Relaxed structures from a DFT study of a Si dangling bond (backed by two Si and one O) near the interface of HfO2/SiO2 on Si(001)

They can include metastable forms and reference structures, such as a clean host or a free molecule. Learned potentials proposed many of the starting structures, and made any amorphous part.

A reaction's end (ClH5Hf33O130Si122), relaxed in r2SCAN:
291
Lattice="10.8885 0 0 0 10.8885 0 1.0762 -0.3654 37.9438" pbc="T T T"
O 2.887 8.167 0.011
O 2.88 2.707 0.122
O 8.283 8.135 0.181
H 5.791 0.046 0.281
Si 4.038 3.854 0.276
Si 9.448 9.27 0.253
Si 1.596 1.736 0.39
Si 1.889 6.938 0.396
Si 4.021 9.267 0.354
Si 7.204 6.957 0.473
Si 7.576 1.864 0.559
Si 9.234 3.623 0.598
H 5.629 0.085 1.008
Si 2.82 0.026 1.545
Si 5.698 2.802 1.638
Si 0.19 8.118 1.553
Si 8.492 0.037 1.702
Si 3.004 5.418 1.73
Si 5.609 8.155 1.703
Si 8.314 5.395 1.799
Si 0.121 2.758 1.851
Si 4.266 1.371 2.933
Si 9.76 6.792 3.024
Si 1.527 9.514 2.962
Si 7.019 9.56 3.007
Si 1.558 4.132 3.092
Si 4.322 6.786 3.111
Si 9.792 1.291 3.188
Si 6.929 4.112 3.156
Si 5.62 0.018 4.352
Si 2.931 2.711 4.373
Si 8.35 2.703 4.43
Si 0.207 5.48 4.444
Si 2.904 8.182 4.369
Si 8.377 8.169 4.369
Si 5.636 5.465 4.526
Si 0.266 10.824 4.474
Si 4.279 9.537 5.746
Si 1.606 1.354 5.786
Si 6.975 1.353 5.761
Si 4.25 4.068 5.792
Si 9.727 4.083 5.776
Si 1.565 6.84 5.776
Si 7.041 6.834 5.805
Si 9.73 9.495 5.78
Si 8.357 -0.007 7.101
Si 0.211 2.717 7.127
Si 5.636 2.719 7.128
Si 2.907 5.462 7.125
Si 5.649 8.189 7.134
Si 2.95 0.005 7.156
Si 8.383 5.444 7.159
Si 11.086 8.153 7.154
Si 4.311 1.372 8.518
Si 9.71 1.354 8.471
Si 1.558 4.107 8.487
Si 6.993 4.074 8.493
Si 4.287 6.802 8.488
Si 9.738 6.802 8.532
Si 1.564 9.519 8.495
Si 7.023 9.542 8.497
Si 11.051 -0.028 9.826
Si 8.343 2.701 9.85
Si 2.951 2.777 9.833
Si 5.691 0.02 9.866
Si 5.643 5.439 9.859
Si 11.093 5.436 9.881
Si 2.943 8.171 9.855
Si 8.362 8.172 9.875
Si 1.557 1.374 11.072
Si 9.679 4.078 11.196
Si 1.578 6.813 11.22
Si 6.984 6.809 11.223
Si 4.348 9.53 11.196
Si 7.023 1.353 11.288
Si 4.312 4.099 11.273
Si 9.701 9.53 11.267
Si 2.962 0.08 12.404
Si 11.057 2.65 12.434
Si 2.96 5.508 12.608
Si 8.335 5.456 12.579
Si 5.675 8.176 12.633
Si 11.104 8.168 12.582
Si 8.325 -0.044 12.699
Si 5.673 2.723 12.661
Si 1.524 4.034 13.715
Si 1.664 9.602 13.752
Si 4.274 1.307 13.936
Si 9.781 1.32 13.932
Si 9.728 6.81 13.938
Si 7.008 4.115 14.034
Si 4.248 6.914 14.052
Si 6.997 9.476 14.159
Si 2.619 2.513 15.073
Si 10.934 5.177 15.079
Si 0.553 0.179 15.172
Si 8.724 2.963 15.195
Si 3.273 8.768 15.229
Si 5.089 10.395 15.247
Si 5.845 5.761 15.317
Si 8.236 7.842 15.467
O 1.564 1.385 15.619
O 9.841 4.079 15.685
O 7.055 6.76 15.773
H 0.839 5.805 16.159
O 3.049 3.333 16.409
O 8.171 2.186 16.522
H 5.364 -0.059 16.647
O 11.193 10.243 16.572
O 5.102 5.408 16.725
O 2.484 8.648 16.696
O 8.906 8.101 16.954
Si 1.28 9.36 17.546
O 6.463 3.55 17.894
Si 7.85 2.721 18.017
Si 2.582 3.386 17.959
O 10.022 5.917 17.987
O 1.058 3.98 18.078
Si 5.304 4.652 18.13
Si 9.78 7.507 18.198
O 11.22 8.245 18.235
O 9.214 3.479 18.506
O 2.673 1.901 18.568
O 3.816 4.217 18.642
Si 10.492 4.501 18.648
O 1.961 10.264 18.702
O 7.441 1.508 18.977
O 5.942 5.578 19.295
Si 2.065 0.768 19.529
O 8.998 7.748 19.629
O 11.451 1.288 19.893
O 6.662 10.082 19.991
O 10.72 4.757 20.218
Si 7.529 0.555 20.264
O 9.125 0.267 20.443
Si 6.386 5.199 20.81
O 2.93 0.595 20.878
Si 10.387 1.045 21.059
O 7.83 4.542 21.081
Si 9.198 8.004 21.223
Hf 5.997 8.812 21.323
O 5.284 4.167 21.441
O 6.384 6.674 21.509
O 10.371 8.965 21.579
O 7.076 1.222 21.656
O 3.253 5.771 21.664
Hf 9.718 4.478 21.83
O 10.03 2.431 21.9
O 4.143 8.245 21.874
O 9.324 6.594 22.078
O 7.86 8.584 22.056
O 2.852 3.155 22.171
Si 3.889 4.379 22.195
O 1.547 7.706 22.154
O 11.039 0.292 22.34
Si 3.013 7.198 22.37
O 5.388 10.293 22.584
Hf 3.15 1.047 22.791
O 11.292 4.826 23.145
Hf 0.691 9.246 23.124
Hf 7.585 6.652 23.333
O 2.583 9.968 23.29
Hf 6.579 0.862 23.545
O 4.904 1.973 23.589
O 1.59 1.824 23.734
O 6.471 5.024 23.818
O 3.84 4.616 23.852
O 8.86 4.879 23.95
Hf 10.435 1.552 23.961
O 8.409 1.996 24.009
O 3.347 7.224 24.045
O 5.88 7.633 24.033
Hf 4.435 9.21 24.131
Hf 1.846 3.84 24.174
Hf 10.43 6.046 24.733
O 11.461 7.843 24.661
O 10.635 10.614 24.736
O 8.73 7.468 24.787
O 6.219 10.16 24.899
Hf 7.503 3.622 25.012
Hf 5.041 5.94 24.982
O 3.717 0.348 25.059
O 11.001 3.086 25.259
O 1.381 5.494 25.465
O 6.582 1.686 25.551
Hf 4.544 2.213 25.724
O 2.718 3.023 25.899
O 5.588 4.027 25.929
Hf 2.156 7.331 26.008
O 3.717 8.784 26.032
O 6.699 6.288 26.321
O 3.76 6.038 26.505
O 8.601 9.785 26.523
O 9.79 6.009 26.606
Hf 6.816 -0.234 26.766
O 1.458 0.787 26.849
Hf 8.298 7.603 26.784
Hf 10.521 10.431 26.79
O 7.997 3.773 26.904
O 1.284 9.134 26.868
Hf 3.022 10.485 26.908
O 9.926 1.464 27.034
Hf 0.942 2.727 27.158
O 4.694 0.901 27.354
O 6.498 8.828 27.569
Hf 6.511 4.931 27.891
O 9.977 7.963 28.013
O 1.943 6.915 28.067
O 7.269 1.145 28.195
O 10.393 3.928 28.197
O 2.245 3.807 28.315
Hf 8.879 2.511 28.374
O 4.907 3.679 28.453
Hf 3.381 5.488 28.488
O 8.025 6.189 28.544
Hf 9.959 5.871 28.746
O 5.226 6.402 28.848
O 2.781 9.726 28.868
O 10.624 10.348 28.875
Hf 0.839 8.527 28.975
Hf 5.6 1.891 29.206
O 0.935 1.881 29.342
O 7.302 3.486 29.4
Hf 5.766 8.341 29.404
O 5.41 10.494 29.664
O 3.733 1.515 29.899
O 11.07 6.957 30.109
Hf 2.367 2.985 30.194
O 9.289 1.903 30.268
O 2.913 5.132 30.375
O 7.383 8.22 30.381
Hf 3.606 10.367 30.529
Hf 10.907 0.508 30.581
O 9.539 4.692 30.719
O 4.412 8.486 30.913
O 0.935 9.379 30.883
O 5.854 2.52 31.236
Hf 7.932 3.266 31.389
O 1.95 0.87 31.604
O 1.06 3.71 31.633
Si 10.584 4.529 31.932
Si 7.714 8.418 31.95
O 3.506 3.397 32.065
O 7.069 4.947 32.068
Hf 11.169 7.889 32.138
O 9.178 7.858 32.205
O 9.886 0.106 32.268
O 2.4 7.234 32.268
O 7.467 9.965 32.329
Hf 2.521 5.205 32.449
Si 4.834 2.614 32.51
O 7.813 1.723 32.613
O 11.242 5.836 32.603
O 3.207 9.851 32.718
O 6.506 7.603 32.767
Si 8.417 0.266 32.919
O 4.262 1.131 32.883
Si 2.748 0.492 32.995
O 9.766 3.618 33.034
O 4.721 5.96 32.951
Hf 4.048 7.97 33.001
Si 6.372 5.951 33.091
O 5.442 3.333 33.843
O 11.196 8.73 33.934
O 1.919 0.804 34.309
O 2.405 5.178 34.411
O 8.287 0.11 34.545
O 7.183 5.835 34.503
Si 9.994 3.479 34.695
O 3.378 7.579 34.837
O 11.509 2.912 35.052
O 8.782 2.575 35.215
O 9.662 4.957 35.242
O 9.233 7.495 35.238
O 3.492 2.553 35.325
Si 1.954 1.986 35.428
Si 5.118 2.823 35.374
Si 2.396 6.417 35.446
Si 10.74 8.146 35.359
Si 7.837 1.295 35.546
O 6.226 1.621 35.537
Si 8.485 6.074 35.456
O 11.785 6.97 35.73
Cl 5.842 9.35 36.394
O 5.421 3.837 36.62
O 10.805 9.224 36.606
O 1.846 1.301 36.895
O 2.783 5.81 36.912
O 8.252 0.869 37.039
O 7.884 5.962 36.962
H 10.795 3.698 37.217

A reaction's end (ClH5Hf33O130Si122), relaxed in r2SCAN:
291
Lattice="10.8885 0 0 0 10.8885 0 1.0762 -0.3654 37.9438" pbc="T T T"
O 2.832 2.691 0.146
O 8.28 8.079 0.208
Si 4.011 3.818 0.274
Si 9.432 9.226 0.277
Si 1.567 1.693 0.398
Si 1.956 6.999 0.404
Si 4.051 9.31 0.43
Si 7.165 6.931 0.492
Si 7.498 1.765 0.55
Si 9.162 3.546 0.6
Si 2.782 -0.005 1.605
Si 5.652 2.737 1.636
Si 0.212 8.116 1.567
Si 8.453 -0.015 1.713
Si 3.019 5.426 1.727
Si 0.08 2.724 1.843
Si 8.28 5.346 1.792
Si 5.587 8.131 1.753
Si 4.245 1.33 2.957
Si 9.752 6.751 3.004
Si 1.499 9.498 3.017
Si 6.995 9.534 3.036
Si 1.535 4.119 3.064
Si 9.759 1.259 3.19
Si 6.9 4.06 3.152
Si 4.318 6.754 3.154
Si 5.601 -0.009 4.379
Si 2.906 2.697 4.364
Si 8.325 2.67 4.438
Si 0.191 5.45 4.441
Si 8.371 8.132 4.365
Si 2.887 8.152 4.396
Si 5.627 5.417 4.545
Si 0.225 10.806 4.502
Si 1.584 1.34 5.788
Si 6.956 1.327 5.779
Si 4.225 4.036 5.803
Si 9.709 4.055 5.776
Si 1.541 6.808 5.787
Si 7.035 6.8 5.807
Si 4.262 9.509 5.767
Si 9.703 9.462 5.797
Si 8.336 -0.035 7.116
Si 5.615 2.693 7.141
Si 11.082 2.697 7.134
Si 2.888 5.435 7.136
Si 5.64 8.158 7.141
Si 2.929 -0.013 7.162
Si 8.373 5.418 7.166
Si 11.067 8.127 7.165
Si 4.293 1.347 8.53
Si 9.695 1.329 8.477
Si 1.54 4.084 8.498
Si 6.977 4.051 8.499
Si 4.272 6.776 8.494
Si 9.722 6.776 8.543
Si 1.546 9.498 8.5
Si 7.005 9.515 8.51
Si 11.037 -0.049 9.833
Si 2.937 2.756 9.842
Si 5.674 -0.004 9.876
Si 8.328 2.679 9.854
Si 5.63 5.417 9.865
Si 11.079 5.416 9.892
Si 8.348 8.149 9.885
Si 2.931 8.152 9.858
Si 1.544 1.352 11.079
Si 9.664 4.057 11.202
Si 1.567 6.796 11.224
Si 6.969 6.789 11.23
Si 4.333 9.508 11.204
Si 7.009 1.333 11.293
Si 4.3 4.079 11.279
Si 9.688 9.511 11.274
Si 2.95 0.061 12.411
Si 11.045 2.631 12.438
Si 8.323 5.437 12.584
Si 2.951 5.493 12.611
Si 5.663 8.159 12.639
Si 11.096 8.153 12.587
Si 8.315 -0.061 12.704
Si 5.663 2.706 12.666
Si 1.514 4.019 13.713
Si 1.652 9.587 13.761
Si 4.264 1.29 13.94
Si 9.772 1.303 13.937
Si 9.719 6.794 13.939
Si 6.997 4.099 14.041
Si 4.237 6.898 14.058
Si 6.987 9.46 14.163
Si 2.612 2.503 15.074
Si 10.928 5.164 15.078
Si 0.546 0.17 15.18
Si 8.718 2.95 15.196
Si 3.265 8.754 15.235
Si 5.837 5.75 15.322
Si 5.081 10.38 15.252
Si 8.231 7.829 15.469
O 1.556 1.379 15.623
O 9.834 4.066 15.684
O 7.051 6.745 15.775
H 0.835 5.792 16.156
O 3.047 3.333 16.403
O 8.174 2.174 16.526
O 11.189 10.237 16.582
H 5.356 -0.074 16.652
O 5.092 5.41 16.73
O 2.481 8.641 16.704
O 8.903 8.092 16.954
Si 1.277 9.354 17.554
O 6.475 3.562 17.883
Si 7.854 2.723 18.016
Si 2.587 3.38 17.955
O 10.022 5.911 17.984
O 1.063 3.975 18.079
Si 5.306 4.651 18.132
Si 9.778 7.5 18.198
O 11.217 8.238 18.239
O 2.682 1.89 18.549
O 9.221 3.473 18.509
O 3.821 4.205 18.643
Si 10.498 4.497 18.648
O 1.957 10.257 18.711
O 7.431 1.516 18.976
O 5.942 5.578 19.298
Si 2.071 0.769 19.524
O 8.998 7.744 19.629
O 0.575 1.305 19.887
O 6.678 10.082 19.984
O 10.727 4.762 20.216
Si 7.54 0.558 20.257
O 9.139 0.281 20.427
Si 6.393 5.205 20.812
O 2.94 0.603 20.871
Si 10.397 1.058 21.051
O 7.839 4.55 21.08
Si 9.205 8.01 21.221
Hf 6.007 8.819 21.32
O 5.294 4.172 21.447
O 6.392 6.681 21.509
O 7.093 1.227 21.648
O 10.377 8.974 21.57
O 3.265 5.778 21.666
Hf 9.726 4.488 21.831
O 10.038 2.441 21.896
O 4.152 8.254 21.874
O 9.333 6.603 22.079
O 1.556 7.715 22.149
O 7.869 8.592 22.056
O 2.856 3.166 22.169
Si 3.897 4.386 22.198
O 11.052 0.305 22.33
Si 3.021 7.207 22.368
O 5.396 10.304 22.573
Hf 3.155 1.057 22.785
O 11.301 4.838 23.143
Hf 0.698 9.257 23.116
Hf 7.594 6.663 23.334
O 2.589 9.977 23.284
Hf 6.586 0.876 23.532
O 4.91 1.985 23.573
O 1.6 1.835 23.736
O 6.48 5.035 23.823
O 3.85 4.621 23.856
Hf 10.444 1.569 23.955
O 8.417 2.011 24.003
O 8.869 4.89 23.951
O 3.357 7.232 24.043
O 5.889 7.643 24.033
Hf 4.446 9.221 24.123
Hf 1.851 3.853 24.176
Hf 10.44 6.056 24.736
O 11.468 7.854 24.655
O 10.64 10.628 24.721
O 8.739 7.476 24.789
O 6.235 10.174 24.883
O 3.728 0.36 25.046
Hf 7.511 3.634 25.012
Hf 5.049 5.951 24.986
O 11.01 3.103 25.257
O 6.589 1.701 25.538
O 1.393 5.509 25.462
Hf 4.547 2.232 25.706
O 2.725 3.041 25.905
O 5.593 4.038 25.935
Hf 2.166 7.348 26.004
O 3.725 8.802 26.023
O 6.707 6.305 26.329
O 3.774 6.057 26.51
O 8.62 9.788 26.522
O 9.804 6.026 26.612
Hf 6.843 -0.212 26.742
O 1.469 0.809 26.839
Hf 8.317 7.606 26.787
Hf 10.538 10.46 26.777
O 7.999 3.793 26.904
O 1.29 9.153 26.857
Hf 3.033 10.505 26.896
O 9.928 1.488 27.015
Hf 0.955 2.751 27.166
O 4.691 0.936 27.342
O 6.491 8.858 27.541
Hf 6.519 4.956 27.903
O 9.981 7.96 28.037
O 1.959 6.944 28.056
O 7.271 1.167 28.178
O 10.393 3.949 28.201
O 2.244 3.852 28.325
Hf 8.882 2.53 28.361
O 4.908 3.732 28.482
Hf 3.398 5.523 28.499
O 8.04 6.19 28.554
Hf 9.976 5.886 28.77
O 10.63 10.368 28.848
O 5.24 6.456 28.861
O 2.806 9.73 28.858
Hf 0.843 8.542 28.966
Hf 5.604 1.913 29.195
O 0.932 1.915 29.313
O 7.306 3.492 29.401
Hf 5.803 8.398 29.381
O 5.413 10.534 29.649
O 3.721 1.551 29.874
O 11.127 6.959 30.113
Hf 2.352 3.023 30.202
O 9.287 1.904 30.255
O 7.472 8.299 30.269
O 2.892 5.204 30.387
Hf 3.598 10.434 30.507
Hf 10.902 0.532 30.559
O 9.548 4.702 30.755
O 0.927 9.409 30.855
O 4.488 8.552 30.955
O 5.871 2.467 31.232
Hf 7.946 3.243 31.39
O 1.901 0.963 31.566
O 1.078 3.741 31.655
Si 7.801 8.412 31.853
O 3.556 3.462 32.024
Si 10.6 4.551 31.968
O 7.02 4.873 32.083
O 9.253 7.848 32.134
Hf 11.249 7.92 32.15
O 9.94 0.134 32.279
O 7.554 9.948 32.265
O 2.437 7.291 32.395
Si 4.827 2.6 32.486
Hf 2.564 5.278 32.455
O 7.844 1.71 32.621
O 11.27 5.863 32.619
O 6.593 7.533 32.583
O 3.044 9.86 32.577
O 4.195 1.128 32.81
Si 8.455 0.25 32.91
Si 2.679 0.5 32.948
Hf 4.212 8.108 32.934
O 4.724 6.042 33.016
O 9.778 3.629 33.067
Si 6.383 5.952 33.064
O 5.419 3.284 33.843
O 11.184 8.698 33.979
O 1.875 0.789 34.284
O 2.366 5.109 34.436
O 8.308 0.074 34.531
O 7.152 5.849 34.494
Cl 5.31 9.474 34.599
Si 9.969 3.453 34.727
O 3.253 7.496 35.004
O 11.488 2.891 35.092
O 9.168 7.487 35.246
O 3.472 2.501 35.328
O 8.776 2.521 35.252
O 9.599 4.924 35.283
Si 1.931 1.943 35.431
Si 5.099 2.767 35.368
Si 10.678 8.106 35.377
Si 7.82 1.233 35.542
O 6.213 1.574 35.533
Si 8.434 6.059 35.472
Si 2.234 6.26 35.525
H 3.713 7.96 35.723
O 11.651 6.857 35.759
O 5.393 3.785 36.617
O 10.793 9.17 36.629
O 1.836 1.238 36.892
O 8.172 0.757 37.04
O 2.698 5.77 36.995
O 7.815 5.969 36.974
H 10.72 3.614 37.218
H 5.842 9.553 37.231
O 4.046 7.821 37.779

A reaction's end (ClH5Hf33O130Si122), relaxed in r2SCAN:
291
Lattice="10.8885 0 0 0 10.8885 0 1.0762 -0.3654 37.9438" pbc="T T T"
O 2.934 8.164 0.038
O 2.859 2.696 0.137
O 8.439 7.98 0.215
Si 4.026 3.832 0.286
Si 9.488 9.225 0.265
Si 1.571 1.733 0.406
Si 1.919 6.942 0.406
Si 3.946 9.371 0.409
Si 7.216 6.944 0.467
Si 7.515 1.81 0.567
Si 9.171 3.588 0.613
Si 2.753 0.046 1.646
Si 0.219 8.108 1.585
Si 5.623 8.22 1.638
Si 8.472 -0.006 1.681
Si 5.66 2.756 1.654
Si 3.007 5.408 1.738
Si 0.086 2.759 1.849
Si 8.266 5.363 1.818
Si 4.245 1.358 2.975
Si 9.743 6.772 3.018
Si 1.497 9.502 3.03
Si 7.005 9.564 3.011
Si 1.54 4.128 3.093
Si 4.335 6.818 3.071
Si 9.764 1.272 3.174
Si 6.895 4.076 3.172
Si 5.609 0.007 4.374
Si 2.908 2.713 4.389
Si 8.332 2.681 4.437
Si 0.19 5.471 4.449
Si 2.909 8.17 4.382
Si 8.361 8.156 4.363
Si 5.615 5.473 4.512
Si 0.221 10.822 4.502
Si 6.96 1.344 5.778
Si 1.582 1.35 5.796
Si 4.228 4.08 5.793
Si 9.712 4.069 5.778
Si 1.553 6.83 5.778
Si 7.028 6.824 5.803
Si 4.271 9.526 5.764
Si 9.696 9.484 5.796
Si 8.334 -0.017 7.121
Si 5.617 2.724 7.128
Si 11.081 2.711 7.139
Si 2.887 5.458 7.138
Si 5.641 8.176 7.144
Si 2.932 -0.001 7.162
Si 8.369 5.435 7.159
Si 11.072 8.147 7.155
Si 9.694 1.346 8.482
Si 4.296 1.371 8.519
Si 1.54 4.101 8.497
Si 6.978 4.07 8.498
Si 4.272 6.795 8.497
Si 9.725 6.794 8.533
Si 1.547 9.513 8.5
Si 7.005 9.532 8.513
Si 11.037 -0.034 9.834
Si 2.937 2.772 9.84
Si 5.672 0.017 9.872
Si 8.327 2.696 9.856
Si 5.629 5.433 9.865
Si 11.077 5.432 9.889
Si 2.929 8.167 9.861
Si 8.351 8.163 9.882
Si 1.544 1.367 11.078
Si 9.663 4.073 11.202
Si 1.565 6.809 11.225
Si 6.971 6.803 11.229
Si 4.332 9.527 11.202
Si 7.008 1.348 11.293
Si 4.3 4.093 11.279
Si 9.689 9.524 11.274
Si 2.948 0.075 12.412
Si 11.044 2.645 12.438
Si 8.321 5.449 12.586
Si 2.948 5.505 12.611
Si 5.663 8.174 12.636
Si 11.093 8.164 12.589
Si 8.313 -0.049 12.703
Si 5.661 2.719 12.667
Si 1.513 4.03 13.717
Si 1.651 9.598 13.761
Si 4.263 1.301 13.941
Si 9.771 1.314 13.936
Si 9.717 6.805 13.942
Si 6.996 4.11 14.044
Si 4.237 6.911 14.054
Si 6.986 9.473 14.164
Si 2.61 2.511 15.075
Si 10.925 5.173 15.082
Si 0.544 0.178 15.18
Si 8.716 2.957 15.2
Si 3.264 8.765 15.234
Si 5.834 5.761 15.321
Si 5.08 10.391 15.252
Si 8.228 7.838 15.47
O 1.553 1.387 15.624
O 9.832 4.074 15.689
O 7.046 6.758 15.777
H 0.832 5.801 16.16
O 3.047 3.334 16.408
O 8.172 2.177 16.53
O 11.187 10.245 16.582
H 5.354 -0.063 16.652
O 5.087 5.417 16.729
O 2.479 8.648 16.703
O 8.9 8.097 16.956
Si 1.274 9.359 17.553
O 6.473 3.568 17.88
Si 7.85 2.726 18.019
Si 2.584 3.382 17.959
O 10.019 5.913 17.988
O 1.06 3.977 18.081
Si 5.303 4.656 18.13
Si 9.776 7.504 18.199
O 11.215 8.242 18.238
O 9.217 3.474 18.512
O 2.676 1.894 18.56
O 3.819 4.208 18.645
Si 10.494 4.499 18.649
O 1.955 10.259 18.712
O 7.422 1.525 18.987
O 5.939 5.582 19.297
Si 2.068 0.768 19.53
O 8.994 7.744 19.63
O 0.571 1.299 19.897
O 6.667 10.085 19.989
O 10.724 4.76 20.218
Si 7.531 0.56 20.263
O 9.131 0.278 20.426
Si 6.389 5.203 20.81
O 2.937 0.598 20.877
Si 10.388 1.052 21.055
O 7.834 4.547 21.078
Si 9.2 8.005 21.222
Hf 6.002 8.816 21.323
O 5.29 4.169 21.443
O 6.388 6.678 21.509
O 10.375 8.967 21.572
O 7.088 1.219 21.661
O 3.258 5.774 21.663
Hf 9.721 4.481 21.829
O 10.03 2.435 21.9
O 4.147 8.249 21.873
O 9.328 6.597 22.08
O 7.865 8.588 22.057
O 2.857 3.159 22.171
Si 3.894 4.382 22.195
O 1.551 7.71 22.15
O 11.033 0.294 22.338
Si 3.017 7.202 22.367
O 5.391 10.297 22.583
Hf 3.156 1.05 22.791
O 11.296 4.829 23.143
Hf 0.694 9.249 23.119
Hf 7.589 6.656 23.333
O 2.584 9.972 23.288
Hf 6.584 0.863 23.547
O 4.91 1.978 23.588
O 1.592 1.826 23.729
O 6.475 5.028 23.818
O 3.844 4.62 23.852
Hf 10.438 1.554 23.96
O 8.413 2 24.011
O 8.864 4.882 23.95
O 3.351 7.228 24.042
O 5.883 7.637 24.032
Hf 4.438 9.213 24.129
Hf 1.849 3.843 24.171
Hf 10.435 6.05 24.731
O 11.465 7.846 24.657
O 10.64 10.617 24.735
O 8.735 7.472 24.787
O 6.223 10.162 24.899
Hf 7.507 3.625 25.011
Hf 5.046 5.943 24.981
O 3.722 0.352 25.055
O 11.006 3.089 25.256
O 1.385 5.498 25.462
O 6.587 1.689 25.552
Hf 4.549 2.217 25.723
O 2.722 3.025 25.895
O 5.592 4.03 25.93
Hf 2.159 7.335 26.004
O 3.721 8.788 26.03
O 6.705 6.291 26.32
O 3.764 6.045 26.501
O 8.606 9.789 26.523
O 9.797 6.014 26.606
Hf 6.82 -0.23 26.765
O 1.462 0.791 26.848
Hf 8.304 7.606 26.783
Hf 10.526 10.435 26.789
O 8.003 3.777 26.902
O 1.287 9.138 26.865
Hf 3.027 10.49 26.904
O 9.932 1.469 27.031
Hf 0.947 2.732 27.154
O 4.698 0.904 27.352
O 6.503 8.831 27.565
Hf 6.517 4.935 27.891
O 9.982 7.968 28.014
O 1.945 6.919 28.062
O 7.275 1.149 28.195
O 10.399 3.932 28.196
O 2.252 3.813 28.309
Hf 8.885 2.515 28.372
O 4.913 3.683 28.456
Hf 3.387 5.495 28.484
O 8.033 6.192 28.544
Hf 9.967 5.876 28.746
O 5.233 6.407 28.844
O 2.786 9.729 28.863
O 10.631 10.353 28.875
Hf 0.846 8.533 28.973
Hf 5.606 1.895 29.207
O 0.943 1.885 29.341
O 7.31 3.49 29.399
Hf 5.774 8.345 29.4
O 5.416 10.499 29.662
O 3.739 1.519 29.896
O 11.079 6.964 30.11
Hf 2.374 2.993 30.188
O 9.296 1.907 30.266
O 2.912 5.147 30.369
O 7.392 8.222 30.376
Hf 3.61 10.372 30.524
Hf 10.917 0.514 30.581
O 9.551 4.696 30.723
O 4.417 8.488 30.904
O 0.95 9.385 30.882
O 5.864 2.526 31.237
Hf 7.944 3.27 31.385
O 1.961 0.875 31.605
O 1.071 3.715 31.632
Si 10.596 4.534 31.936
Si 7.726 8.429 31.943
O 3.514 3.408 32.044
O 7.085 4.956 32.055
Hf 11.183 7.896 32.137
O 9.191 7.874 32.201
O 9.897 0.114 32.269
O 2.41 7.245 32.273
O 7.477 9.977 32.314
Hf 2.532 5.214 32.444
Si 4.839 2.633 32.507
O 7.826 1.734 32.618
O 11.255 5.841 32.607
O 3.232 9.864 32.712
O 6.522 7.614 32.767
Si 8.425 0.274 32.916
O 4.271 1.154 32.895
O 4.737 5.973 32.928
Si 2.763 0.501 32.996
O 9.782 3.619 33.039
Hf 4.067 7.979 32.991
Si 6.387 5.958 33.079
O 5.421 3.382 33.835
O 11.218 8.738 33.934
O 1.93 0.798 34.311
O 2.453 5.178 34.407
O 8.287 0.107 34.541
O 7.202 5.837 34.49
Si 10.016 3.47 34.699
O 3.423 7.583 34.836
O 11.531 2.914 35.055
O 8.82 2.553 35.227
O 9.27 7.477 35.22
O 3.496 2.553 35.331
O 9.675 4.944 35.251
Si 1.966 1.975 35.435
Si 5.116 2.846 35.363
Si 8.504 6.064 35.446
Si 2.44 6.419 35.441
Si 10.775 8.133 35.354
Si 7.834 1.3 35.532
O 6.239 1.66 35.467
O 11.822 6.956 35.705
H 8.114 8.933 36.532
Cl 5.382 9.874 36.51
O 5.418 3.826 36.635
O 10.832 9.19 36.617
O 1.845 1.285 36.898
O 2.819 5.829 36.914
O 7.885 5.981 36.946
O 8.163 0.871 37.041
H 7.932 9.447 37.03
H 10.719 3.649 37.222
